Relaxed structures from a DFT study of these cases:
- the reaction Mo(NtBu)2(NMe2)2 → Mo(NtBu)(NMe2)2* + NtBu* (Mo(NtBu)2(NMe2)2 = bis(tert-butylimido)bis(dimethylamido)molybdenum) on bare W(110)
- the reaction Mo(NtBu)2(NMe2)2 → C12H29MoN4* + H* (by C-H scission; Mo(NtBu)2(NMe2)2 = bis(tert-butylimido)bis(dimethylamido)molybdenum) on bare W(110)
- the reaction Mo(NtBu)2(NMe2)2 → Mo(NtBu)2(NMe2)* + NMe2* (Mo(NtBu)2(NMe2)2 = bis(tert-butylimido)bis(dimethylamido)molybdenum) on bare W(110)
- bis(tert-butylimido)bis(dimethylamido)molybdenum adsorbed on bare W(110)

They can include metastable forms and reference structures, such as a clean host or a free molecule. Learned potentials proposed many of the starting structures, and made any amorphous part.

A slab (C12H30MoN4W84), relaxed in r2SCAN+rVV10 with the first 42 atoms held:
131
Lattice="12.9382 0 0 -5.9863 11.47 0 0 0 30" pbc="T T F"
W 3.862 0.273 6
W 11.586 0.819 6
W 6.373 1.366 6
W 1.159 1.912 6
W 8.883 2.458 6
W 3.669 3.004 6
W -1.545 3.55 6
W 6.18 4.096 6
W 0.966 4.643 6
W 8.69 5.189 6
W 3.476 5.735 6
W -1.738 6.281 6
W 5.986 6.827 6
W 0.772 7.374 6
W 8.497 7.92 6
W 3.283 8.466 6
W -1.931 9.012 6
W 5.793 9.558 6
W 0.579 10.104 6
W -4.635 10.651 6
W 3.09 11.197 6
W 0 0 8.235
W 7.724 0.546 8.235
W 2.51 1.092 8.235
W 10.235 1.639 8.235
W 5.021 2.185 8.235
W -0.193 2.731 8.235
W 7.531 3.277 8.235
W 2.317 3.823 8.235
W 10.042 4.37 8.235
W 4.828 4.916 8.235
W -0.386 5.462 8.235
W 7.338 6.008 8.235
W 2.124 6.554 8.235
W -3.09 7.1 8.235
W 4.635 7.647 8.235
W -0.579 8.193 8.235
W 7.145 8.739 8.235
W 1.931 9.285 8.235
W -3.283 9.832 8.235
W 4.442 10.378 8.235
W -0.772 10.924 8.235
W 5.967 6.84 10.443
W 3.864 0.269 10.481
W 11.59 0.815 10.475
W 6.384 1.384 10.49
W 1.168 1.904 10.466
W 8.903 2.485 10.495
W 3.672 3.001 10.472
W -1.538 3.544 10.461
W 6.186 4.11 10.475
W 0.972 4.642 10.469
W 8.692 5.187 10.493
W 3.47 5.74 10.468
W -1.752 6.249 10.493
W 0.767 7.379 10.476
W 8.488 7.911 10.473
W 3.27 8.475 10.477
W -1.941 8.994 10.492
W 5.787 9.563 10.47
W 0.572 10.108 10.478
W -4.631 10.65 10.475
W 3.083 11.201 10.477
W 0.007 0.001 12.625
W 7.716 0.543 12.63
W 2.524 1.084 12.644
W 10.25 1.606 12.619
W 5.003 2.174 12.633
W -0.161 2.711 12.603
W 2.327 3.817 12.611
W 4.809 4.932 12.604
W -0.351 5.461 12.603
W 2.123 6.566 12.636
W 4.628 7.649 12.618
W -0.572 8.203 12.633
W 7.117 8.754 12.602
W 1.923 9.29 12.649
W -3.281 9.848 12.649
W 4.428 10.375 12.637
W 7.304 6.037 12.67
W -0.772 10.922 12.651
W 7.507 3.327 12.782
W -3.124 7.081 12.764
W 10.129 4.305 12.882
N 10.136 4.258 14.844
N 7.271 3.398 14.913
Mo 8.395 5.407 14.944
N -3.182 7.289 14.905
H -3.344 9.423 14.917
H -0.021 3.303 14.993
H 5.427 4.445 14.98
H 8.025 8.512 15.025
H 5.284 2.646 15.075
H 10.993 1.701 15.177
H 8.786 2 15.28
H -0.246 5.035 15.262
H -1.302 8.197 15.257
C -3.863 8.51 15.32
C 5.889 3.533 15.369
H -1.327 6.426 15.394
H 7.15 1.383 15.524
C -1.892 7.324 15.596
C 7.807 2.257 15.657
C -0.452 4.047 15.683
H 5.003 7.275 15.717
C -1.935 3.755 15.948
C 10.957 2.225 16.143
N 7.329 6.068 16.196
H 4.555 5.714 16.417
H -3.82 8.637 16.408
H 5.842 3.584 16.464
H 0.126 3.957 16.608
C 4.993 6.687 16.638
H 10.09 1.894 16.706
H 11.848 1.913 16.694
H 7.865 2.481 16.731
H -2.032 7.434 16.68
H 6.775 8.691 16.878
C 6.416 6.564 17.199
C 10.562 4.385 17.276
H -2.241 5.464 17.282
H 4.347 7.192 17.361
H 9.504 4.176 17.451
C 6.856 7.956 17.679
H 7.884 7.93 18.044
H -1.801 3.96 18.102
H 6.143 4.611 18.135
C 6.445 5.621 18.411
H 6.208 8.273 18.498
H 7.455 5.575 18.824
H 5.765 5.98 19.187

A slab (C12H30MoN4W84), relaxed in r2SCAN+rVV10 with the first 42 atoms held:
131
Lattice="12.9382 0 0 -5.9863 11.47 0 0 0 30" pbc="T T F"
W 3.862 0.273 6
W 11.586 0.819 6
W 6.373 1.366 6
W 1.159 1.912 6
W 8.883 2.458 6
W 3.669 3.004 6
W -1.545 3.55 6
W 6.18 4.096 6
W 0.966 4.643 6
W 8.69 5.189 6
W 3.476 5.735 6
W -1.738 6.281 6
W 5.986 6.827 6
W 0.772 7.374 6
W 8.497 7.92 6
W 3.283 8.466 6
W -1.931 9.012 6
W 5.793 9.558 6
W 0.579 10.104 6
W -4.635 10.651 6
W 3.09 11.197 6
W 0 0 8.235
W 7.724 0.546 8.235
W 2.51 1.092 8.235
W 10.235 1.639 8.235
W 5.021 2.185 8.235
W -0.193 2.731 8.235
W 7.531 3.277 8.235
W 2.317 3.823 8.235
W 10.042 4.37 8.235
W 4.828 4.916 8.235
W -0.386 5.462 8.235
W 7.338 6.008 8.235
W 2.124 6.554 8.235
W -3.09 7.1 8.235
W 4.635 7.647 8.235
W -0.579 8.193 8.235
W 7.145 8.739 8.235
W 1.931 9.285 8.235
W -3.283 9.832 8.235
W 4.442 10.378 8.235
W -0.772 10.924 8.235
W 8.67 5.195 10.442
W 3.872 0.269 10.467
W 11.603 0.842 10.49
W 6.377 1.367 10.475
W 1.167 1.906 10.454
W 8.891 2.472 10.474
W 3.673 3.004 10.479
W -1.537 3.562 10.507
W 6.172 4.1 10.47
W 0.956 4.617 10.498
W 3.467 5.742 10.478
W -1.751 6.276 10.465
W 5.973 6.835 10.477
W 0.755 7.345 10.506
W 8.489 7.918 10.469
W 3.274 8.468 10.478
W -1.927 9.011 10.469
W 5.786 9.562 10.474
W 0.581 10.105 10.479
W -4.632 10.64 10.468
W 3.103 11.22 10.491
W 7.706 0.552 12.643
W 2.536 1.07 12.597
W 5.026 2.183 12.626
W 7.516 3.295 12.604
W 2.343 3.829 12.614
W 4.827 4.927 12.639
W 7.338 6.007 12.615
W -3.107 7.094 12.591
W 4.633 7.651 12.641
W -0.589 8.213 12.645
W 7.142 8.728 12.639
W 1.936 9.307 12.628
W -3.275 9.814 12.613
W 4.44 10.372 12.636
W -0.763 10.927 12.635
W 6.962 11.422 12.598
W 10.028 4.369 12.668
W 2.125 6.578 12.661
W 10.222 1.684 12.809
W -0.115 2.648 12.816
W -0.427 5.472 12.943
N -0.068 2.585 14.776
H 1.667 7.334 14.819
H 2.312 0.908 14.892
N 10.042 1.608 14.927
Mo -1.585 3.859 14.916
N -0.447 5.539 14.902
H -0.425 8.38 14.867
H 8.027 0.882 15.007
H 2.565 3.271 15.022
H 8.222 2.665 15.171
H 4.139 10.975 15.24
H 11.687 0.355 15.332
H 9.338 6.231 15.325
H 0.812 0.077 15.388
C 8.671 1.699 15.418
C 10.631 0.436 15.571
C 1.518 0.865 15.662
H -1.861 7.649 15.653
C 1.482 6.838 15.792
C -0.79 7.816 15.753
C 0.861 2.225 15.871
C 1.963 3.277 15.946
H 2.132 5.972 15.883
C -0.01 6.511 15.931
H 1.529 4.26 16.078
C 9.17 5.648 16.231
N 10.002 4.465 16.25
H 8.102 5.379 16.253
H 8.624 1.561 16.507
H 1.781 7.574 16.544
H 2.039 0.552 16.572
H -0.61 8.5 16.587
H 10.507 0.48 16.664
H 2.655 3.068 16.767
H 9.37 6.288 17.104
C 0.119 2.206 17.214
H -0.595 1.386 17.263
H -0.415 3.144 17.373
C -0.264 6.001 17.354
H 10.305 2.764 17.451
C 9.804 3.732 17.482
H -1.323 5.804 17.508
H 0.294 5.086 17.554
H 8.735 3.561 17.671
H 0.831 2.089 18.034
H 0.061 6.751 18.078
H 10.201 4.289 18.344

A slab (C12H30MoN4W84), relaxed in r2SCAN+rVV10 with the first 42 atoms held:
131
Lattice="12.9382 0 0 -5.9863 11.47 0 0 0 30" pbc="T T F"
W 3.862 0.273 6
W 11.586 0.819 6
W 6.373 1.366 6
W 1.159 1.912 6
W 8.883 2.458 6
W 3.669 3.004 6
W -1.545 3.55 6
W 6.18 4.096 6
W 0.966 4.643 6
W 8.69 5.189 6
W 3.476 5.735 6
W -1.738 6.281 6
W 5.986 6.827 6
W 0.772 7.374 6
W 8.497 7.92 6
W 3.283 8.466 6
W -1.931 9.012 6
W 5.793 9.558 6
W 0.579 10.104 6
W -4.635 10.651 6
W 3.09 11.197 6
W 0 0 8.235
W 7.724 0.546 8.235
W 2.51 1.092 8.235
W 10.235 1.639 8.235
W 5.021 2.185 8.235
W -0.193 2.731 8.235
W 7.531 3.277 8.235
W 2.317 3.823 8.235
W 10.042 4.37 8.235
W 4.828 4.916 8.235
W -0.386 5.462 8.235
W 7.338 6.008 8.235
W 2.124 6.554 8.235
W -3.09 7.1 8.235
W 4.635 7.647 8.235
W -0.579 8.193 8.235
W 7.145 8.739 8.235
W 1.931 9.285 8.235
W -3.283 9.832 8.235
W 4.442 10.378 8.235
W -0.772 10.924 8.235
W 3.869 0.27 10.471
W 11.594 0.839 10.491
W 6.378 1.367 10.472
W 1.16 1.906 10.465
W 8.897 2.473 10.49
W 3.671 3.004 10.466
W -1.531 3.573 10.49
W 6.175 4.096 10.472
W 0.952 4.626 10.491
W 8.685 5.187 10.463
W 3.471 5.736 10.477
W -1.744 6.264 10.496
W 5.98 6.831 10.472
W 0.758 7.35 10.501
W 8.496 7.92 10.465
W 3.282 8.466 10.474
W -1.929 9.009 10.475
W 5.793 9.563 10.475
W 0.579 10.101 10.475
W -4.633 10.646 10.473
W 3.092 11.201 10.468
W 7.731 0.545 12.634
W 2.54 1.072 12.589
W 10.238 1.64 12.642
W 5.026 2.177 12.633
W 7.495 3.268 12.635
W 2.345 3.816 12.603
W 4.824 4.917 12.636
W 7.306 6.023 12.591
W -3.112 7.121 12.598
W 4.636 7.655 12.638
W 7.136 8.738 12.633
W 1.948 9.3 12.616
W -3.279 9.829 12.632
W 4.442 10.383 12.636
W -0.765 10.932 12.632
W 6.962 11.434 12.64
W 2.141 6.557 12.651
W -0.577 8.204 12.673
W -0.156 2.695 12.765
W 9.986 4.384 12.761
W -0.376 5.476 12.878
H 0.154 8.368 14.678
N 0.081 2.406 14.92
N 9.622 4.437 14.924
H 2.079 6.97 14.903
H 0.384 0.307 14.995
H 7.633 3.703 15.014
N -0.354 5.583 14.97
H 1.734 3.735 15.069
H -2.943 6.523 15.105
H 11.633 0.848 15.28
H 2.123 2.013 15.307
H 8.914 2.471 15.275
Mo -1.303 3.947 15.257
H 8.293 6.039 15.3
C -0.261 1.092 15.462
C 1.375 2.794 15.506
C 8.634 3.505 15.468
C 9.332 5.754 15.518
H -1.442 7.989 15.477
C -0.359 7.971 15.588
C 0.179 6.583 15.933
C 1.706 6.6 15.876
H 2.134 5.616 16.065
H -0.08 8.701 16.352
H -0.055 1.053 16.539
H 8.517 3.659 16.548
H 1.285 2.93 16.593
H 9.467 5.725 16.608
H 2.104 7.306 16.61
N -1.537 3.531 16.971
C -0.231 6.285 17.375
H -1.316 6.281 17.476
H 10.868 0.961 17.669
H 9.367 1.889 17.726
H 0.145 5.314 17.693
H 0.178 7.054 18.033
C 10.323 1.726 18.222
C 11.131 3.03 18.297
H 0.1 1.999 18.51
H 9.382 4.292 18.587
C -0.482 2.763 19.027
H 0.118 3.67 19.095
C 10.329 4.077 19.085
H 10.129 1.35 19.23
H -2.047 5.006 19.181
H -0.684 2.408 20.041
H 10.11 3.7 20.086

A slab (C12H30MoN4W84), relaxed in r2SCAN+rVV10 with the first 42 atoms held:
131
Lattice="12.9382 0 0 -5.9863 11.47 0 0 0 30" pbc="T T F"
W 3.862 0.273 6
W 11.586 0.819 6
W 6.373 1.366 6
W 1.159 1.912 6
W 8.883 2.458 6
W 3.669 3.004 6
W -1.545 3.55 6
W 6.18 4.096 6
W 0.966 4.643 6
W 8.69 5.189 6
W 3.476 5.735 6
W -1.738 6.281 6
W 5.986 6.827 6
W 0.772 7.374 6
W 8.497 7.92 6
W 3.283 8.466 6
W -1.931 9.012 6
W 5.793 9.558 6
W 0.579 10.104 6
W -4.635 10.651 6
W 3.09 11.197 6
W 0 0 8.235
W 7.724 0.546 8.235
W 2.51 1.092 8.235
W 10.235 1.639 8.235
W 5.021 2.185 8.235
W -0.193 2.731 8.235
W 7.531 3.277 8.235
W 2.317 3.823 8.235
W 10.042 4.37 8.235
W 4.828 4.916 8.235
W -0.386 5.462 8.235
W 7.338 6.008 8.235
W 2.124 6.554 8.235
W -3.09 7.1 8.235
W 4.635 7.647 8.235
W -0.579 8.193 8.235
W 7.145 8.739 8.235
W 1.931 9.285 8.235
W -3.283 9.832 8.235
W 4.442 10.378 8.235
W -0.772 10.924 8.235
W 3.861 0.272 10.472
W 11.589 0.818 10.472
W 6.374 1.367 10.47
W 1.166 1.922 10.48
W 8.884 2.456 10.477
W 3.681 3.023 10.484
W -1.546 3.545 10.466
W 6.179 4.095 10.471
W 0.984 4.668 10.489
W 8.691 5.189 10.471
W 3.473 5.714 10.508
W -1.735 6.287 10.474
W 5.973 6.811 10.48
W 0.772 7.375 10.477
W 8.498 7.923 10.468
W 3.267 8.439 10.497
W -1.935 9.015 10.475
W 5.793 9.56 10.465
W 0.579 10.102 10.478
W -4.635 10.651 10.474
W 3.091 11.197 10.47
W 7.727 0.548 12.641
W 2.515 1.06 12.626
W 10.226 1.632 12.647
W 5.055 2.183 12.611
W -0.228 2.714 12.61
W 7.537 3.278 12.623
W 10.034 4.371 12.63
W -0.42 5.457 12.582
W 7.369 6.013 12.592
W -3.099 7.105 12.634
W 4.639 7.671 12.6
W 7.16 8.747 12.622
W 1.937 9.315 12.623
W -3.292 9.825 12.64
W 4.447 10.393 12.63
W -0.769 10.935 12.62
W 6.944 11.457 12.642
W -0.585 8.198 12.661
W 2.331 3.809 12.755
W 4.826 4.908 12.829
W 2.061 6.569 12.892
H 0.008 8.737 14.637
H 2.095 1.248 14.888
N 1.988 3.373 14.875
N 5.138 5.475 14.945
H 4.639 7.567 14.911
H 0.008 2.616 15.025
N 1.904 6.594 14.958
H -0.77 7.129 15.1
H 3.654 2.108 15.215
H 0.151 4.399 15.165
H 6.356 7.188 15.236
Mo 3.092 5.104 15.283
H 2.364 9.219 15.266
C 2.579 2.134 15.381
C 0.625 3.454 15.423
H 7.113 4.859 15.385
C 5.325 6.857 15.415
C -0.141 7.96 15.431
H 5.892 3.588 15.547
C 6.087 4.646 15.713
C 1.22 7.486 15.942
H -0.682 8.5 16.212
C 2.117 8.697 16.2
H 2.374 2.01 16.451
H 0.633 3.338 16.514
H 5.106 6.934 16.49
H 3.056 8.388 16.665
H 5.995 4.879 16.779
H 1.618 9.41 16.86
N 3.304 4.718 17.009
H 0.328 5.89 17.121
C 0.948 6.776 17.27
H 1.88 6.471 17.736
H 4.102 2.213 17.771
H 0.421 7.455 17.943
H 5.478 3.288 18.031
C 4.483 3.028 18.386
C 3.536 4.237 18.352
H 1.768 2.97 18.45
H 5.105 5.69 18.75
C 2.194 3.824 18.98
H 1.477 4.643 18.954
C 4.149 5.381 19.176
H 3.486 6.246 19.196
H 4.574 2.665 19.413
H 2.352 3.53 20.02
H 4.322 5.052 20.203

A slab (C12H30MoN4W84), relaxed in r2SCAN+rVV10 with the first 42 atoms held:
131
Lattice="12.9382 0 0 -5.9863 11.47 0 0 0 30" pbc="T T F"
W 3.862 0.273 6
W 11.586 0.819 6
W 6.373 1.366 6
W 1.159 1.912 6
W 8.883 2.458 6
W 3.669 3.004 6
W -1.545 3.55 6
W 6.18 4.096 6
W 0.966 4.643 6
W 8.69 5.189 6
W 3.476 5.735 6
W -1.738 6.281 6
W 5.986 6.827 6
W 0.772 7.374 6
W 8.497 7.92 6
W 3.283 8.466 6
W -1.931 9.012 6
W 5.793 9.558 6
W 0.579 10.104 6
W -4.635 10.651 6
W 3.09 11.197 6
W 0 0 8.235
W 7.724 0.546 8.235
W 2.51 1.092 8.235
W 10.235 1.639 8.235
W 5.021 2.185 8.235
W -0.193 2.731 8.235
W 7.531 3.277 8.235
W 2.317 3.823 8.235
W 10.042 4.37 8.235
W 4.828 4.916 8.235
W -0.386 5.462 8.235
W 7.338 6.008 8.235
W 2.124 6.554 8.235
W -3.09 7.1 8.235
W 4.635 7.647 8.235
W -0.579 8.193 8.235
W 7.145 8.739 8.235
W 1.931 9.285 8.235
W -3.283 9.832 8.235
W 4.442 10.378 8.235
W -0.772 10.924 8.235
W 3.882 0.267 10.442
W 11.597 0.845 10.498
W 6.38 1.362 10.47
W 1.151 1.9 10.507
W 8.879 2.458 10.479
W 3.661 2.99 10.474
W -1.553 3.556 10.454
W 6.175 4.095 10.475
W 0.95 4.619 10.49
W 8.68 5.193 10.467
W 3.462 5.712 10.492
W -1.741 6.292 10.468
W 5.984 6.827 10.479
W 0.78 7.37 10.474
W 8.493 7.921 10.468
W 3.292 8.464 10.478
W -1.923 9.014 10.468
W 5.811 9.587 10.507
W 0.592 10.097 10.477
W -4.621 10.656 10.466
W 3.099 11.19 10.478
W 7.725 0.534 12.638
W 10.209 1.633 12.614
W 5.036 2.167 12.604
W 7.527 3.279 12.626
W 10.016 4.391 12.597
W 4.846 4.91 12.644
W -0.396 5.51 12.598
W 7.329 6.006 12.635
W 2.126 6.56 12.636
W -3.098 7.118 12.613
W 4.63 7.625 12.628
W -0.576 8.204 12.639
W 7.154 8.719 12.645
W 1.933 9.281 12.642
W -3.265 9.838 12.591
W -0.772 10.925 12.615
W 2.524 1.094 12.667
W 4.441 10.355 12.66
W -0.272 2.814 12.817
W 2.33 3.778 12.809
W -5.945 11.461 12.944
N -0.318 2.878 14.776
H 4.903 9.607 14.82
Mo 1.2 1.605 14.916
N 2.509 3.856 14.928
H 10.24 4.552 14.891
H 6.993 8.551 14.868
N -5.922 11.393 14.903
H 9.989 2.188 15.024
H 4.524 4.582 15.005
H 4.328 2.799 15.175
H 2.42 5.96 15.233
H 0.861 5.106 15.333
H -2.768 10.7 15.32
C 3.88 3.766 15.419
H -1.202 5.386 15.39
C 1.918 5.029 15.569
H -4.503 9.285 15.64
C -1.907 4.596 15.662
C 7.366 9.117 15.749
C 5.093 10.089 15.799
C 10.592 2.182 15.947
C -1.247 3.237 15.872
C 6.584 10.42 15.933
H 4.439 10.951 15.906
H 11.031 1.201 16.076
H 4.457 0.087 16.239
N 2.555 0.997 16.246
C -2.597 11.286 16.224
H 3.927 3.908 16.507
H 4.802 9.341 16.541
H -2.431 4.906 16.572
H 7.195 8.433 16.586
H 2.046 4.99 16.662
H 9.902 2.387 16.77
H -2.79 10.646 17.1
C -0.503 3.258 17.214
H 0.214 4.075 17.259
H 0.027 2.318 17.375
C 6.841 10.929 17.356
C 2.754 1.729 17.478
H 2.249 2.695 17.451
H -5.038 11.125 17.509
H 12.27 0.374 17.555
H 3.823 1.904 17.663
H -1.214 3.381 18.034
H 6.516 10.179 18.079
H 2.364 1.169 18.342

A slab (C12H30MoN4W84), relaxed in r2SCAN+rVV10 with the first 42 atoms held:
131
Lattice="12.9382 0 0 -5.9863 11.47 0 0 0 30" pbc="T T F"
W 3.862 0.273 6
W 11.586 0.819 6
W 6.373 1.366 6
W 1.159 1.912 6
W 8.883 2.458 6
W 3.669 3.004 6
W -1.545 3.55 6
W 6.18 4.096 6
W 0.966 4.643 6
W 8.69 5.189 6
W 3.476 5.735 6
W -1.738 6.281 6
W 5.986 6.827 6
W 0.772 7.374 6
W 8.497 7.92 6
W 3.283 8.466 6
W -1.931 9.012 6
W 5.793 9.558 6
W 0.579 10.104 6
W -4.635 10.651 6
W 3.09 11.197 6
W 0 0 8.235
W 7.724 0.546 8.235
W 2.51 1.092 8.235
W 10.235 1.639 8.235
W 5.021 2.185 8.235
W -0.193 2.731 8.235
W 7.531 3.277 8.235
W 2.317 3.823 8.235
W 10.042 4.37 8.235
W 4.828 4.916 8.235
W -0.386 5.462 8.235
W 7.338 6.008 8.235
W 2.124 6.554 8.235
W -3.09 7.1 8.235
W 4.635 7.647 8.235
W -0.579 8.193 8.235
W 7.145 8.739 8.235
W 1.931 9.285 8.235
W -3.283 9.832 8.235
W 4.442 10.378 8.235
W -0.772 10.924 8.235
W 3.863 0.272 10.469
W 11.591 0.819 10.468
W 6.379 1.366 10.473
W 1.173 1.941 10.505
W 8.886 2.455 10.469
W 3.666 3.002 10.479
W -1.529 3.565 10.486
W 6.176 4.096 10.474
W 0.973 4.663 10.501
W 8.686 5.186 10.474
W 3.457 5.709 10.49
W -1.741 6.279 10.469
W 5.985 6.83 10.472
W 0.761 7.356 10.483
W 8.494 7.92 10.476
W 3.275 8.453 10.483
W -1.932 9.012 10.463
W 5.793 9.559 10.474
W 0.583 10.109 10.471
W -4.634 10.657 10.475
W 3.094 11.195 10.475
W 7.74 0.554 12.644
W 10.235 1.629 12.628
W 5.048 2.181 12.611
W -0.209 2.714 12.613
W 7.535 3.269 12.645
W 10.007 4.358 12.605
W 4.854 4.897 12.598
W 7.342 6.005 12.632
W -3.109 7.104 12.613
W 4.667 7.652 12.611
W -0.61 8.217 12.594
W 7.153 8.746 12.648
W 1.932 9.314 12.632
W -3.285 9.822 12.629
W 4.453 10.386 12.642
W -0.761 10.919 12.61
W 6.951 11.459 12.637
W 2.526 1.058 12.654
W -0.419 5.502 12.799
W 2.106 6.557 12.772
W 2.343 3.812 12.909
H 2.406 0.879 14.784
H 4.111 1.573 14.896
N 2.183 3.626 14.935
N 2.438 6.97 14.891
H 2.434 9.092 14.931
N -0.823 5.265 14.978
H 4.46 7.609 15.031
H -0.87 3.144 15.193
H 4.211 5.84 15.186
H 0.834 8.319 15.212
H 10.494 3.938 15.301
Mo 1.243 5.294 15.276
H -2.59 6.384 15.273
C 3.167 1.399 15.419
C 3.794 6.815 15.437
H -1.103 7.343 15.351
C 1.9 8.23 15.408
C -1.379 4.036 15.568
C -1.543 6.382 15.615
C 2.582 2.669 16.006
H 3.374 0.662 16.2
H 0.649 1.708 16.172
H 4.526 3.568 16.287
H 3.794 6.94 16.524
H 2.081 8.327 16.484
H -1.294 4.066 16.662
H -1.525 6.26 16.701
C 1.35 2.248 16.815
C 3.653 3.307 16.892
N 1.198 5.599 17.038
H 0.85 3.112 17.244
H 3.266 4.206 17.365
H 1.65 1.58 17.626
H 3.969 2.606 17.668
H 0.25 7.953 17.915
H 2.776 7.516 18.341
C 1.169 6.04 18.417
H -0.889 6.751 18.541
H 3.335 5.862 18.643
C 0.123 7.144 18.635
C 2.542 6.581 18.849
H -0.136 4.402 19.002
H 1.586 4.067 19.242
C 0.817 4.837 19.307
H 0.23 7.557 19.641
H 2.53 6.779 19.923
H 0.733 5.159 20.347

A slab (C12H30MoN4W84), relaxed in r2SCAN+rVV10 with the first 42 atoms held:
131
Lattice="12.9382 0 0 -5.9863 11.47 0 0 0 30" pbc="T T F"
W 3.862 0.273 6
W 11.586 0.819 6
W 6.373 1.366 6
W 1.159 1.912 6
W 8.883 2.458 6
W 3.669 3.004 6
W -1.545 3.55 6
W 6.18 4.096 6
W 0.966 4.643 6
W 8.69 5.189 6
W 3.476 5.735 6
W -1.738 6.281 6
W 5.986 6.827 6
W 0.772 7.374 6
W 8.497 7.92 6
W 3.283 8.466 6
W -1.931 9.012 6
W 5.793 9.558 6
W 0.579 10.104 6
W -4.635 10.651 6
W 3.09 11.197 6
W 0 0 8.235
W 7.724 0.546 8.235
W 2.51 1.092 8.235
W 10.235 1.639 8.235
W 5.021 2.185 8.235
W -0.193 2.731 8.235
W 7.531 3.277 8.235
W 2.317 3.823 8.235
W 10.042 4.37 8.235
W 4.828 4.916 8.235
W -0.386 5.462 8.235
W 7.338 6.008 8.235
W 2.124 6.554 8.235
W -3.09 7.1 8.235
W 4.635 7.647 8.235
W -0.579 8.193 8.235
W 7.145 8.739 8.235
W 1.931 9.285 8.235
W -3.283 9.832 8.235
W 4.442 10.378 8.235
W -0.772 10.924 8.235
W 0.994 4.629 10.446
W 8.483 7.934 10.446
W 3.867 0.261 10.477
W 11.573 0.826 10.476
W 6.373 1.36 10.482
W 1.164 1.904 10.474
W 8.9 2.495 10.511
W 3.686 2.986 10.468
W -1.528 3.565 10.485
W 6.19 4.095 10.481
W 8.699 5.219 10.482
W 3.484 5.731 10.466
W -1.734 6.275 10.503
W 5.978 6.831 10.462
W 0.762 7.349 10.481
W 3.276 8.475 10.467
W -1.952 8.989 10.491
W 5.781 9.568 10.471
W 0.557 10.072 10.504
W -4.638 10.659 10.468
W 3.082 11.205 10.479
W 12.912 0 12.634
W 7.713 0.543 12.633
W 2.509 1.103 12.633
W 5.011 2.161 12.649
W -0.212 2.657 12.602
W 2.334 3.796 12.612
W 4.847 4.931 12.637
W 7.317 6.032 12.599
W 2.163 6.586 12.599
W 4.622 7.648 12.627
W 7.107 8.775 12.556
W 1.934 9.292 12.646
W -3.282 9.872 12.627
W 4.417 10.381 12.645
W 10.21 1.633 12.664
W 7.531 3.283 12.671
W -0.311 5.365 12.714
W -3.149 7.154 12.731
W -0.766 10.924 12.651
W 10.042 4.413 12.972
W -0.576 8.148 12.979
H 5.794 3.523 13.728
C 1.45 5.312 14.323
H 2.127 4.458 14.637
N 0.118 5.037 14.817
Mo -1.696 6.242 14.78
H 1.931 6.211 14.783
N 10.091 4.478 14.924
N -3.518 7.432 14.886
N -0.586 7.959 14.922
H 8.009 5.867 14.984
H -2.626 9.35 14.973
H 9.562 1.72 15.12
H 7.688 3.193 15.128
H -4.418 9.332 15.091
H 7.333 7.508 15.215
H 0.684 3.041 15.271
C 8.191 6.853 15.424
C -3.49 8.81 15.376
H 1.945 8.764 15.424
H 0.076 10.539 15.475
C 0.152 3.894 15.724
H 11.145 2.089 15.819
C 10.075 2.21 15.964
H -0.852 3.589 15.96
C 8.062 3.571 16.091
C 9.595 3.67 16.064
C -0.078 8.504 16.192
H 7.565 4.51 16.316
C 1.439 8.328 16.293
C -0.376 10.003 16.316
H -1.442 10.22 16.333
H 1.713 7.274 16.358
H 8.246 6.726 16.516
H -3.43 8.86 16.473
H 0.678 4.165 16.649
H 7.759 2.838 16.842
H 9.784 1.658 16.862
H 1.813 8.83 17.189
H 0.063 10.391 17.239
H -0.489 6.654 17.252
C -0.733 7.722 17.338
H -1.819 7.84 17.335
C 10.042 4.31 17.387
H 9.704 5.349 17.433
H -1.813 4.298 17.512
H 9.605 3.78 18.237
H -0.364 8.057 18.31
